Relaxed surfaces of Pd2ZrGe (P63/mmc)

Miller indices refer to the conventional cell with roughly a = 4.3 Å, c = 8.6 Å. A slab's termination, or an adsorbate's site, needn't be the most stable one. Unless it was free, the lattice is the bulk crystal's, which may come from another functional.

A (10-12) slab with H added as an adsorbate (32 Ge, 1 H, 64 Pd and 32 Zr atoms), relaxed in r2SCAN with the first 68 atoms held:
129
Lattice="8.5798 0 0 0 22.656 0 0 0 26.2625" pbc="T T F"
Pd 0 0.725 6.307
Pd 4.29 0.725 6.307
Pd 2.145 2.721 6.478
Pd 6.435 2.721 6.478
Pd 2.145 7.628 7.198
Pd 6.435 7.628 7.198
Ge 2.145 0.456 7.423
Ge 6.435 0.456 7.423
Pd 2.145 19.122 7.417
Pd 6.435 19.122 7.417
Ge 0 17.737 7.494
Ge 4.29 17.737 7.494
Zr 0 20.838 7.528
Zr 4.29 20.838 7.528
Ge 0 6.266 7.566
Ge 4.29 6.266 7.566
Zr 0 9.216 7.641
Zr 4.29 9.216 7.641
Zr 0 3.078 8.135
Zr 4.29 3.078 8.135
Pd 2.145 4.936 8.091
Pd 6.435 4.936 8.091
Ge 2.145 12.856 8.086
Ge 6.435 12.856 8.086
Pd 2.145 16.499 8.139
Pd 6.435 16.499 8.139
Zr 0 14.72 8.166
Zr 4.29 14.72 8.166
Pd 2.145 10.185 8.845
Pd 6.435 10.185 8.845
Pd 0 11.949 8.989
Pd 4.29 11.949 8.989
Pd 0 0.489 9.179
Pd 4.29 0.489 9.179
Pd 2.145 21.263 9.17
Pd 6.435 21.263 9.17
Zr 2.145 7.343 9.831
Zr 6.435 7.343 9.831
Pd 0 5.36 9.969
Pd 4.29 5.36 9.969
Pd 0 16.752 10.045
Pd 4.29 16.752 10.045
Zr 2.145 18.595 10.122
Zr 6.435 18.595 10.122
Ge 2.145 15.213 10.34
Ge 6.435 15.213 10.34
Ge 2.145 4.018 10.443
Ge 6.435 4.018 10.443
Ge 0 9.655 10.352
Ge 4.29 9.655 10.352
Ge 0 21.078 10.691
Ge 4.29 21.078 10.691
Pd 0 2.656 10.912
Pd 4.29 2.656 10.912
Pd 0 13.981 10.934
Pd 4.29 13.981 10.934
Zr 2.145 0.788 10.972
Zr 6.435 0.788 10.972
Zr 2.145 12.057 10.979
Zr 6.435 12.057 10.979
Pd 0 7.463 11.776
Pd 4.29 7.463 11.776
Pd 2.145 9.429 11.833
Pd 6.435 9.429 11.833
Pd 0 18.825 11.929
Pd 4.29 18.825 11.929
Pd 2.145 20.791 11.986
Pd 6.435 20.791 11.986
Zr 0.062 16.212 12.731
Pd 2.158 2.998 12.775
Pd 6.449 2.988 12.765
Zr 0.01 4.819 12.791
Zr 4.293 4.823 12.792
Pd 6.509 14.236 12.76
Pd 2.037 14.312 12.894
Zr 4.298 16.055 13.012
Ge 2.162 7.21 13.118
Ge 6.422 7.209 13.105
Ge 0.002 12.667 13.099
Ge 4.302 12.917 13.264
Ge 6.393 18.379 13.283
Ge 2.085 18.556 13.343
Ge 0.011 1.676 13.421
Ge 4.322 1.812 13.517
Zr 0.014 9.723 13.621
Pd 2.185 0.317 13.737
Pd 6.454 0.252 13.806
Zr 4.289 9.534 13.761
Pd 2.242 11.504 13.792
Pd 6.368 11.47 13.785
Zr 4.303 21.072 13.899
Zr 0.081 20.96 13.955
Pd 2.066 5.142 14.578
Pd 6.514 5.15 14.556
Pd 0.001 7.024 14.575
Pd 4.293 6.849 14.656
Pd 6.726 16.164 14.701
Pd 8.453 18.303 14.825
Pd 4.222 18.392 14.776
Pd 2.016 16.429 14.857
Ge 0.147 14.763 15.33
Zr 6.731 2.503 15.532
Pd 4.291 3.731 15.519
Pd 0.013 12.149 15.544
Zr 5.98 13.708 15.495
Zr 2.788 13.794 15.53
Zr 1.864 2.476 15.556
Pd 4.265 0.792 15.741
Pd 0.07 0.376 15.802
Pd 4.305 11.46 15.803
Ge 2.287 21.849 16.034
Ge 2.137 10.385 16.105
Ge 6.465 10.367 16.108
Ge 4.404 16.025 16.088
Zr 2.023 19.165 16.12
Pd 0.013 9.331 16.281
Zr 1.982 7.38 16.357
Zr 6.608 7.361 16.363
Zr 6.229 18.237 16.356
Pd 4.304 8.846 16.491
Pd 7.821 20.4 16.495
Pd 4.743 20.599 16.487
Ge 6.396 22.486 16.65
H 4.379 13.067 16.69
Ge 0.014 5.453 17.004
Ge 4.274 5.978 17.119
Pd 2.266 4.557 17.281
Pd 6.311 4.604 17.272
Pd 8.566 2.897 17.422

A (10-12) slab with H added as an adsorbate (32 Ge, 1 H, 64 Pd and 32 Zr atoms), relaxed in r2SCAN with the first 68 atoms held:
129
Lattice="8.5798 0 0 0 22.656 0 0 0 26.2625" pbc="T T F"
Pd 0 0.725 6.307
Pd 4.29 0.725 6.307
Pd 2.145 2.721 6.478
Pd 6.435 2.721 6.478
Pd 2.145 7.628 7.198
Pd 6.435 7.628 7.198
Ge 2.145 0.456 7.423
Ge 6.435 0.456 7.423
Pd 2.145 19.122 7.417
Pd 6.435 19.122 7.417
Ge 0 17.737 7.494
Ge 4.29 17.737 7.494
Zr 0 20.838 7.528
Zr 4.29 20.838 7.528
Ge 0 6.266 7.566
Ge 4.29 6.266 7.566
Zr 0 9.216 7.641
Zr 4.29 9.216 7.641
Zr 0 3.078 8.135
Zr 4.29 3.078 8.135
Pd 2.145 4.936 8.091
Pd 6.435 4.936 8.091
Ge 2.145 12.856 8.086
Ge 6.435 12.856 8.086
Pd 2.145 16.499 8.139
Pd 6.435 16.499 8.139
Zr 0 14.72 8.166
Zr 4.29 14.72 8.166
Pd 2.145 10.185 8.845
Pd 6.435 10.185 8.845
Pd 0 11.949 8.989
Pd 4.29 11.949 8.989
Pd 0 0.489 9.179
Pd 4.29 0.489 9.179
Pd 2.145 21.263 9.17
Pd 6.435 21.263 9.17
Zr 2.145 7.343 9.831
Zr 6.435 7.343 9.831
Pd 0 5.36 9.969
Pd 4.29 5.36 9.969
Pd 0 16.752 10.045
Pd 4.29 16.752 10.045
Zr 2.145 18.595 10.122
Zr 6.435 18.595 10.122
Ge 2.145 15.213 10.34
Ge 6.435 15.213 10.34
Ge 2.145 4.018 10.443
Ge 6.435 4.018 10.443
Ge 0 9.655 10.352
Ge 4.29 9.655 10.352
Ge 0 21.078 10.691
Ge 4.29 21.078 10.691
Pd 0 2.656 10.912
Pd 4.29 2.656 10.912
Pd 0 13.981 10.934
Pd 4.29 13.981 10.934
Zr 2.145 0.788 10.972
Zr 6.435 0.788 10.972
Zr 2.145 12.057 10.979
Zr 6.435 12.057 10.979
Pd 0 7.463 11.776
Pd 4.29 7.463 11.776
Pd 2.145 9.429 11.833
Pd 6.435 9.429 11.833
Pd 0 18.825 11.929
Pd 4.29 18.825 11.929
Pd 2.145 20.791 11.986
Pd 6.435 20.791 11.986
Zr 0.066 16.21 12.741
Pd 2.139 3.005 12.794
Pd 6.463 2.977 12.767
Zr 0.018 4.831 12.789
Zr 4.282 4.832 12.798
Pd 6.497 14.251 12.752
Pd 2.051 14.313 12.873
Zr 4.277 16.043 12.999
Ge 2.158 7.183 13.093
Ge 6.43 7.207 13.082
Ge 8.575 12.748 13.163
Ge 4.299 12.904 13.267
Ge 6.401 18.396 13.28
Ge 0.002 1.679 13.423
Ge 2.098 18.561 13.357
Ge 4.311 1.831 13.521
Pd 2.174 0.323 13.733
Zr 4.287 9.554 13.725
Zr 0.01 9.725 13.666
Pd 6.43 0.247 13.795
Pd 2.198 11.513 13.757
Pd 6.408 11.479 13.754
Zr 4.279 21.042 13.919
Zr 0.081 20.949 13.956
Pd 6.503 5.161 14.517
Pd 2.04 5.148 14.616
Pd 4.288 6.879 14.647
Pd 0.008 7.046 14.579
Pd 6.692 16.187 14.694
Pd 4.265 18.312 14.802
Pd 8.453 18.298 14.839
Pd 2.022 16.422 14.861
Ge 0.126 14.833 15.401
Pd 4.291 3.771 15.52
Zr 2.741 13.74 15.526
Zr 6.001 13.677 15.482
Zr 1.911 2.458 15.629
Zr 6.652 2.5 15.554
Pd 0.027 12.202 15.596
Pd 4.257 0.75 15.723
Pd 4.307 11.512 15.749
Pd 0.041 0.426 15.752
Ge 2.25 21.851 16.027
Ge 4.404 15.94 16.114
Zr 2.056 19.166 16.105
Ge 2.131 10.529 16.186
Ge 6.471 10.546 16.229
Zr 2.011 7.459 16.327
Zr 6.594 7.457 16.286
Pd 0 9.395 16.324
Zr 6.256 18.21 16.407
Pd 4.314 8.916 16.472
Pd 7.833 20.414 16.488
Pd 4.786 20.552 16.484
Ge 6.397 22.484 16.661
Ge 0.09 5.534 16.973
Ge 4.284 6.068 17.133
Pd 6.359 4.719 17.212
Pd 8.553 3.043 17.408
Pd 2.364 4.582 17.353
H 1.802 2.907 17.771

A (10-12) slab with H added as an adsorbate (32 Ge, 1 H, 64 Pd and 32 Zr atoms), relaxed in r2SCAN with the first 68 atoms held:
129
Lattice="8.5798 0 0 0 22.656 0 0 0 26.2625" pbc="T T F"
Pd 0 0.725 6.307
Pd 4.29 0.725 6.307
Pd 2.145 2.721 6.478
Pd 6.435 2.721 6.478
Pd 2.145 7.628 7.198
Pd 6.435 7.628 7.198
Ge 2.145 0.456 7.423
Ge 6.435 0.456 7.423
Pd 2.145 19.122 7.417
Pd 6.435 19.122 7.417
Ge 0 17.737 7.494
Ge 4.29 17.737 7.494
Zr 0 20.838 7.528
Zr 4.29 20.838 7.528
Ge 0 6.266 7.566
Ge 4.29 6.266 7.566
Zr 0 9.216 7.641
Zr 4.29 9.216 7.641
Zr 0 3.078 8.135
Zr 4.29 3.078 8.135
Pd 2.145 4.936 8.091
Pd 6.435 4.936 8.091
Ge 2.145 12.856 8.086
Ge 6.435 12.856 8.086
Pd 2.145 16.499 8.139
Pd 6.435 16.499 8.139
Zr 0 14.72 8.166
Zr 4.29 14.72 8.166
Pd 2.145 10.185 8.845
Pd 6.435 10.185 8.845
Pd 0 11.949 8.989
Pd 4.29 11.949 8.989
Pd 0 0.489 9.179
Pd 4.29 0.489 9.179
Pd 2.145 21.263 9.17
Pd 6.435 21.263 9.17
Zr 2.145 7.343 9.831
Zr 6.435 7.343 9.831
Pd 0 5.36 9.969
Pd 4.29 5.36 9.969
Pd 0 16.752 10.045
Pd 4.29 16.752 10.045
Zr 2.145 18.595 10.122
Zr 6.435 18.595 10.122
Ge 2.145 15.213 10.34
Ge 6.435 15.213 10.34
Ge 2.145 4.018 10.443
Ge 6.435 4.018 10.443
Ge 0 9.655 10.352
Ge 4.29 9.655 10.352
Ge 0 21.078 10.691
Ge 4.29 21.078 10.691
Pd 0 2.656 10.912
Pd 4.29 2.656 10.912
Pd 0 13.981 10.934
Pd 4.29 13.981 10.934
Zr 2.145 0.788 10.972
Zr 6.435 0.788 10.972
Zr 2.145 12.057 10.979
Zr 6.435 12.057 10.979
Pd 0 7.463 11.776
Pd 4.29 7.463 11.776
Pd 2.145 9.429 11.833
Pd 6.435 9.429 11.833
Pd 0 18.825 11.929
Pd 4.29 18.825 11.929
Pd 2.145 20.791 11.986
Pd 6.435 20.791 11.986
Pd 2.105 2.945 12.795
Pd 6.475 2.945 12.795
Zr 0 4.85 12.773
Zr 4.29 4.826 12.792
Pd 2.05 14.309 12.827
Pd 6.529 14.309 12.827
Zr 0 16.236 12.778
Zr 4.29 15.933 12.906
Ge 2.167 7.205 13.111
Ge 6.413 7.206 13.112
Ge 0 12.739 13.157
Ge 4.29 12.844 13.239
Ge 0 1.559 13.326
Ge 2.153 18.695 13.46
Ge 6.427 18.695 13.459
Ge 4.29 1.883 13.562
Zr 4.29 9.554 13.707
Zr 0 9.727 13.662
Pd 2.164 0.257 13.781
Pd 6.416 0.257 13.781
Pd 2.172 11.495 13.752
Pd 6.408 11.496 13.752
Zr 0 20.938 13.951
Zr 4.291 20.95 14.002
Pd 2.066 5.114 14.537
Pd 6.514 5.115 14.537
Pd 0 7.102 14.573
Pd 4.289 6.823 14.707
Pd 4.29 17.941 14.685
Pd 1.969 16.346 14.827
Pd 6.611 16.346 14.827
Pd 0 18.287 14.898
Ge 0 14.86 15.4
Zr 2.652 13.712 15.485
Zr 5.927 13.712 15.485
Zr 1.972 2.469 15.589
Zr 6.608 2.469 15.589
Pd 0 12.169 15.596
Pd 0 0.527 15.72
Pd 4.29 0.735 15.709
Pd 4.29 3.824 15.717
Pd 4.289 11.503 15.736
Ge 0 4.972 16.14
Ge 4.289 15.853 16.083
Zr 2.056 7.449 16.242
Zr 6.523 7.45 16.241
Ge 2.101 10.554 16.208
Ge 6.479 10.555 16.209
Zr 2.324 19 16.2
Zr 6.256 19.002 16.2
Ge 2.163 21.945 16.188
Ge 6.417 21.947 16.189
Pd -0.001 9.341 16.342
Pd 4.289 8.922 16.482
Pd 0.001 20.493 16.576
Pd 4.29 20.844 16.903
Pd 2.152 4.831 17.323
Pd 6.428 4.832 17.323
Ge 4.29 6.033 17.271
Pd 0.001 2.832 17.403
H 4.291 19.255 17.53

A (10-12) slab with CO added as an adsorbate (1 C, 32 Ge, 1 O, 64 Pd and 32 Zr atoms), relaxed in r2SCAN with the first 68 atoms held:
130
Lattice="8.5798 0 0 0 22.656 0 0 0 26.2625" pbc="T T F"
Pd 0 0.725 6.307
Pd 4.29 0.725 6.307
Pd 2.145 2.721 6.478
Pd 6.435 2.721 6.478
Pd 2.145 7.628 7.198
Pd 6.435 7.628 7.198
Ge 2.145 0.456 7.423
Ge 6.435 0.456 7.423
Pd 2.145 19.122 7.417
Pd 6.435 19.122 7.417
Ge 0 17.737 7.494
Ge 4.29 17.737 7.494
Zr 0 20.838 7.528
Zr 4.29 20.838 7.528
Ge 0 6.266 7.566
Ge 4.29 6.266 7.566
Zr 0 9.216 7.641
Zr 4.29 9.216 7.641
Zr 0 3.078 8.135
Zr 4.29 3.078 8.135
Pd 2.145 4.936 8.091
Pd 6.435 4.936 8.091
Ge 2.145 12.856 8.086
Ge 6.435 12.856 8.086
Pd 2.145 16.499 8.139
Pd 6.435 16.499 8.139
Zr 0 14.72 8.166
Zr 4.29 14.72 8.166
Pd 2.145 10.185 8.845
Pd 6.435 10.185 8.845
Pd 0 11.949 8.989
Pd 4.29 11.949 8.989
Pd 0 0.489 9.179
Pd 4.29 0.489 9.179
Pd 2.145 21.263 9.17
Pd 6.435 21.263 9.17
Zr 2.145 7.343 9.831
Zr 6.435 7.343 9.831
Pd 0 5.36 9.969
Pd 4.29 5.36 9.969
Pd 0 16.752 10.045
Pd 4.29 16.752 10.045
Zr 2.145 18.595 10.122
Zr 6.435 18.595 10.122
Ge 2.145 15.213 10.34
Ge 6.435 15.213 10.34
Ge 2.145 4.018 10.443
Ge 6.435 4.018 10.443
Ge 0 9.655 10.352
Ge 4.29 9.655 10.352
Ge 0 21.078 10.691
Ge 4.29 21.078 10.691
Pd 0 2.656 10.912
Pd 4.29 2.656 10.912
Pd 0 13.981 10.934
Pd 4.29 13.981 10.934
Zr 2.145 0.788 10.972
Zr 6.435 0.788 10.972
Zr 2.145 12.057 10.979
Zr 6.435 12.057 10.979
Pd 0 7.463 11.776
Pd 4.29 7.463 11.776
Pd 2.145 9.429 11.833
Pd 6.435 9.429 11.833
Pd 0 18.825 11.929
Pd 4.29 18.825 11.929
Pd 2.145 20.791 11.986
Pd 6.435 20.791 11.986
Zr 0.061 16.217 12.748
Pd 2.167 2.981 12.757
Pd 6.43 2.951 12.759
Zr 0.006 4.81 12.802
Zr 4.3 4.838 12.781
Pd 6.498 14.265 12.757
Pd 2.051 14.303 12.852
Zr 4.259 16.024 12.972
Ge 2.16 7.204 13.091
Ge 6.422 7.205 13.089
Ge 8.571 12.758 13.174
Ge 4.296 12.899 13.262
Ge 6.418 18.444 13.3
Ge 0.007 1.673 13.429
Ge 2.123 18.565 13.401
Pd 2.197 0.337 13.734
Ge 4.311 1.953 13.691
Zr 4.291 9.562 13.717
Zr 0.006 9.744 13.651
Pd 6.448 0.252 13.818
Pd 2.199 11.506 13.761
Pd 6.397 11.485 13.755
Zr 0.073 20.999 13.905
Zr 4.272 20.981 13.948
Pd 6.493 5.149 14.519
Pd 2.096 5.151 14.528
Pd 0 7.118 14.57
Pd 4.294 6.866 14.695
Pd 6.643 16.229 14.683
Pd 2.01 16.377 14.824
Pd 4.34 18.188 14.796
Pd 8.473 18.293 14.81
Ge 0.078 14.807 15.41
Zr 6.695 2.517 15.547
Zr 2.725 13.732 15.513
Zr 5.973 13.685 15.484
Zr 1.876 2.529 15.551
Pd 0.013 12.145 15.598
Pd 4.28 0.628 15.735
Pd 4.288 3.817 15.695
Pd 0.093 0.414 15.79
Pd 4.303 11.495 15.756
Ge 2.249 21.819 16.001
Ge 8.576 4.949 16.106
Ge 4.382 15.923 16.129
Zr 2.052 7.457 16.245
Ge 2.108 10.55 16.207
Ge 6.487 10.548 16.226
Zr 2.185 19.138 16.199
Zr 6.53 7.44 16.253
Pd 0.007 9.339 16.333
Pd 4.295 8.917 16.508
Pd 4.996 20.427 16.452
Pd 8.002 20.441 16.471
Zr 6.382 18.072 16.61
Ge 6.444 22.483 16.669
C 0.249 18.465 17.016
Pd 2.133 4.801 17.315
Pd 6.421 4.861 17.316
Ge 4.264 6.024 17.256
Pd 8.552 2.805 17.45
O 8.046 17.891 17.866

A (10-12) slab with CO added as an adsorbate (1 C, 32 Ge, 1 O, 64 Pd and 32 Zr atoms), relaxed in r2SCAN with the first 68 atoms held:
130
Lattice="8.5798 0 0 0 22.656 0 0 0 26.2625" pbc="T T F"
Pd 0 0.725 6.307
Pd 4.29 0.725 6.307
Pd 2.145 2.721 6.478
Pd 6.435 2.721 6.478
Pd 2.145 7.628 7.198
Pd 6.435 7.628 7.198
Ge 2.145 0.456 7.423
Ge 6.435 0.456 7.423
Pd 2.145 19.122 7.417
Pd 6.435 19.122 7.417
Ge 0 17.737 7.494
Ge 4.29 17.737 7.494
Zr 0 20.838 7.528
Zr 4.29 20.838 7.528
Ge 0 6.266 7.566
Ge 4.29 6.266 7.566
Zr 0 9.216 7.641
Zr 4.29 9.216 7.641
Zr 0 3.078 8.135
Zr 4.29 3.078 8.135
Pd 2.145 4.936 8.091
Pd 6.435 4.936 8.091
Ge 2.145 12.856 8.086
Ge 6.435 12.856 8.086
Pd 2.145 16.499 8.139
Pd 6.435 16.499 8.139
Zr 0 14.72 8.166
Zr 4.29 14.72 8.166
Pd 2.145 10.185 8.845
Pd 6.435 10.185 8.845
Pd 0 11.949 8.989
Pd 4.29 11.949 8.989
Pd 0 0.489 9.179
Pd 4.29 0.489 9.179
Pd 2.145 21.263 9.17
Pd 6.435 21.263 9.17
Zr 2.145 7.343 9.831
Zr 6.435 7.343 9.831
Pd 0 5.36 9.969
Pd 4.29 5.36 9.969
Pd 0 16.752 10.045
Pd 4.29 16.752 10.045
Zr 2.145 18.595 10.122
Zr 6.435 18.595 10.122
Ge 2.145 15.213 10.34
Ge 6.435 15.213 10.34
Ge 2.145 4.018 10.443
Ge 6.435 4.018 10.443
Ge 0 9.655 10.352
Ge 4.29 9.655 10.352
Ge 0 21.078 10.691
Ge 4.29 21.078 10.691
Pd 0 2.656 10.912
Pd 4.29 2.656 10.912
Pd 0 13.981 10.934
Pd 4.29 13.981 10.934
Zr 2.145 0.788 10.972
Zr 6.435 0.788 10.972
Zr 2.145 12.057 10.979
Zr 6.435 12.057 10.979
Pd 0 7.463 11.776
Pd 4.29 7.463 11.776
Pd 2.145 9.429 11.833
Pd 6.435 9.429 11.833
Pd 0 18.825 11.929
Pd 4.29 18.825 11.929
Pd 2.145 20.791 11.986
Pd 6.435 20.791 11.986
Zr 0.058 16.22 12.748
Pd 2.152 3.006 12.777
Pd 6.449 2.985 12.776
Zr 0.006 4.831 12.789
Zr 4.294 4.839 12.796
Pd 6.499 14.266 12.76
Pd 2.049 14.303 12.854
Zr 4.254 16.027 12.976
Ge 2.153 7.211 13.103
Ge 6.429 7.216 13.097
Ge 8.571 12.74 13.159
Ge 4.295 12.903 13.266
Ge 6.412 18.449 13.299
Ge 0.006 1.671 13.415
Ge 2.121 18.573 13.402
Ge 4.317 1.837 13.545
Zr 0.007 9.723 13.646
Pd 2.19 0.328 13.729
Zr 4.289 9.564 13.717
Pd 6.446 0.251 13.805
Pd 2.196 11.508 13.759
Pd 6.397 11.488 13.756
Zr 0.076 20.995 13.903
Zr 4.275 20.993 13.948
Pd 6.504 5.167 14.544
Pd 2.073 5.161 14.564
Pd 4.289 6.893 14.644
Pd 0 7.04 14.595
Pd 6.637 16.238 14.681
Pd 2.004 16.384 14.821
Pd 4.327 18.199 14.8
Pd 8.464 18.302 14.81
Ge 0.074 14.832 15.42
Zr 6.703 2.521 15.546
Pd 4.289 3.754 15.534
Zr 2.715 13.741 15.516
Zr 5.978 13.697 15.489
Zr 1.878 2.51 15.554
Pd 0.015 12.201 15.588
Pd 4.269 0.704 15.716
Pd 0.076 0.435 15.785
Pd 4.302 11.518 15.752
Ge 2.252 21.847 16.009
Ge 4.377 15.935 16.13
Ge 2.123 10.548 16.209
Ge 6.472 10.537 16.214
Zr 2.171 19.159 16.2
Zr 2 7.461 16.337
Zr 6.581 7.45 16.333
Pd 0.007 9.391 16.3
Pd 4.295 8.926 16.467
Pd 4.973 20.442 16.458
Pd 7.993 20.457 16.469
Zr 6.371 18.085 16.605
Ge 6.42 22.482 16.632
Ge 0.01 5.54 17.004
C 0.241 18.483 17.021
Ge 4.271 6.004 17.098
Pd 2.246 4.619 17.262
Pd 6.323 4.666 17.254
Pd 8.562 2.954 17.4
O 8.03 17.922 17.872

A (10-12) slab (32 Ge, 64 Pd and 32 Zr atoms), relaxed in r2SCAN with the first 68 atoms held:
128
Lattice="8.5798 0 0 0 22.656 0 0 0 26.2625" pbc="T T F"
Pd 0 0.725 6.307
Pd 4.29 0.725 6.307
Pd 2.145 2.721 6.478
Pd 6.435 2.721 6.478
Pd 2.145 7.628 7.198
Pd 6.435 7.628 7.198
Ge 2.145 0.456 7.423
Ge 6.435 0.456 7.423
Pd 2.145 19.122 7.417
Pd 6.435 19.122 7.417
Ge 0 17.737 7.494
Ge 4.29 17.737 7.494
Zr 0 20.838 7.528
Zr 4.29 20.838 7.528
Ge 0 6.266 7.566
Ge 4.29 6.266 7.566
Zr 0 9.216 7.641
Zr 4.29 9.216 7.641
Zr 0 3.078 8.135
Zr 4.29 3.078 8.135
Pd 2.145 4.936 8.091
Pd 6.435 4.936 8.091
Ge 2.145 12.856 8.086
Ge 6.435 12.856 8.086
Pd 2.145 16.499 8.139
Pd 6.435 16.499 8.139
Zr 0 14.72 8.166
Zr 4.29 14.72 8.166
Pd 2.145 10.185 8.845
Pd 6.435 10.185 8.845
Pd 0 11.949 8.989
Pd 4.29 11.949 8.989
Pd 0 0.489 9.179
Pd 4.29 0.489 9.179
Pd 2.145 21.263 9.17
Pd 6.435 21.263 9.17
Zr 2.145 7.343 9.831
Zr 6.435 7.343 9.831
Pd 0 5.36 9.969
Pd 4.29 5.36 9.969
Pd 0 16.752 10.045
Pd 4.29 16.752 10.045
Zr 2.145 18.595 10.122
Zr 6.435 18.595 10.122
Ge 2.145 15.213 10.34
Ge 6.435 15.213 10.34
Ge 2.145 4.018 10.443
Ge 6.435 4.018 10.443
Ge 0 9.655 10.352
Ge 4.29 9.655 10.352
Ge 0 21.078 10.691
Ge 4.29 21.078 10.691
Pd 0 2.656 10.912
Pd 4.29 2.656 10.912
Pd 0 13.981 10.934
Pd 4.29 13.981 10.934
Zr 2.145 0.788 10.972
Zr 6.435 0.788 10.972
Zr 2.145 12.057 10.979
Zr 6.435 12.057 10.979
Pd 0 7.463 11.776
Pd 4.29 7.463 11.776
Pd 2.145 9.429 11.833
Pd 6.435 9.429 11.833
Pd 0 18.825 11.929
Pd 4.29 18.825 11.929
Pd 2.145 20.791 11.986
Pd 6.435 20.791 11.986
Zr 0.065 16.208 12.74
Pd 2.149 3.004 12.778
Pd 6.453 2.989 12.771
Zr 0.006 4.83 12.794
Zr 4.293 4.836 12.797
Pd 6.499 14.245 12.753
Pd 2.049 14.313 12.879
Zr 4.283 16.043 13.007
Ge 2.155 7.204 13.101
Ge 6.428 7.21 13.095
Ge 8.577 12.733 13.151
Ge 4.3 12.907 13.267
Ge 6.396 18.386 13.282
Ge 0.006 1.668 13.418
Ge 2.091 18.565 13.356
Ge 4.318 1.821 13.517
Pd 2.184 0.323 13.735
Zr 4.288 9.556 13.723
Zr 0.013 9.717 13.652
Pd 6.446 0.253 13.807
Pd 2.207 11.509 13.762
Pd 6.403 11.476 13.757
Zr 4.289 21.05 13.912
Zr 0.085 20.956 13.96
Pd 2.073 5.156 14.57
Pd 6.506 5.162 14.551
Pd 0.002 7.04 14.59
Pd 4.292 6.882 14.651
Pd 6.702 16.174 14.699
Pd 4.246 18.331 14.798
Pd 8.449 18.297 14.835
Pd 2.025 16.425 14.861
Ge 0.137 14.817 15.385
Zr 6.716 2.513 15.541
Pd 4.29 3.75 15.531
Zr 2.751 13.739 15.527
Zr 6.002 13.672 15.484
Zr 1.874 2.494 15.557
Pd 0.023 12.19 15.587
Pd 4.262 0.782 15.732
Pd 0.069 0.4 15.793
Pd 4.313 11.51 15.762
Ge 2.28 21.853 16.031
Ge 4.406 15.941 16.11
Zr 2.039 19.168 16.113
Ge 2.133 10.526 16.194
Ge 6.479 10.528 16.227
Zr 6.589 7.44 16.339
Zr 2.004 7.452 16.333
Pd 0.013 9.383 16.307
Zr 6.24 18.208 16.391
Pd 4.303 8.917 16.472
Pd 7.818 20.401 16.487
Pd 4.762 20.567 16.484
Ge 6.394 22.48 16.631
Ge 0.014 5.526 16.993
Ge 4.278 6.001 17.112
Pd 2.254 4.609 17.266
Pd 6.327 4.652 17.259
Pd 8.569 2.942 17.405

A (11-20) slab with CO added as an adsorbate (1 C, 16 Ge, 1 O, 32 Pd and 16 Zr atoms), relaxed in r2SCAN with the first 32 atoms held:
66
Lattice="8.5507 0 0 0 14.8607 0 0 0 21.4349" pbc="T T F"
Ge 4.903 7.642 6.034
Ge 7.909 7.642 6.034
Pd 0.636 2.385 6.118
Pd 3.626 2.385 6.118
Pd 4.891 5.135 6.151
Pd 7.922 5.135 6.151
Pd 0.691 9.92 6.184
Pd 3.571 9.92 6.184
Ge 0.715 14.753 6.194
Ge 3.548 14.753 6.194
Zr 6.406 10.076 6.436
Pd 5.035 12.509 6.443
Pd 7.778 12.509 6.443
Zr 2.131 12.304 6.466
Zr 6.406 2.818 6.64
Zr 2.131 4.685 6.71
Pd 4.998 1.151 8.235
Pd 7.815 1.151 8.235
Zr 2.131 8.804 8.2
Ge 0.021 3.699 8.273
Ge 4.241 3.699 8.273
Zr 6.406 6.209 8.266
Pd 0.738 6.433 8.278
Pd 3.524 6.433 8.278
Ge 0.131 11.185 8.337
Ge 4.131 11.185 8.337
Pd 5.032 8.744 8.42
Pd 7.78 8.744 8.42
Zr 2.131 1.472 8.472
Pd 0.739 13.68 8.563
Pd 3.523 13.68 8.563
Zr 6.406 13.644 8.664
Zr 2.131 4.892 10.148
Pd 4.983 4.898 10.35
Pd 7.829 4.898 10.35
Zr 6.406 2.241 10.405
Ge 4.359 7.392 10.546
Ge 8.454 7.392 10.546
Pd 0.759 9.835 10.453
Pd 3.503 9.835 10.453
Ge 4.299 0.006 10.607
Ge 8.514 0.006 10.607
Pd 5.012 12.131 10.602
Pd 7.801 12.131 10.602
Zr 2.131 12.362 10.616
Pd 0.727 2.552 10.658
Pd 3.535 2.552 10.658
Zr 6.406 9.753 10.678
Zr 2.131 0.858 12.238
Zr 6.406 13.876 12.163
Zr 6.406 6.286 12.376
Zr 2.131 8.501 12.438
Pd 0.721 5.975 12.575
Pd 3.541 5.975 12.575
Ge 5.033 3.793 12.709
Ge 7.779 3.793 12.709
Pd 4.958 8.632 12.698
Pd 7.854 8.632 12.698
Pd 0.605 13.416 12.741
Pd 3.657 13.416 12.741
Pd 4.906 1.307 12.767
Pd 7.907 1.307 12.767
Ge 0.654 10.911 12.853
Ge 3.608 10.911 12.853
C 2.131 5.988 14.026
O 2.131 6.009 15.192
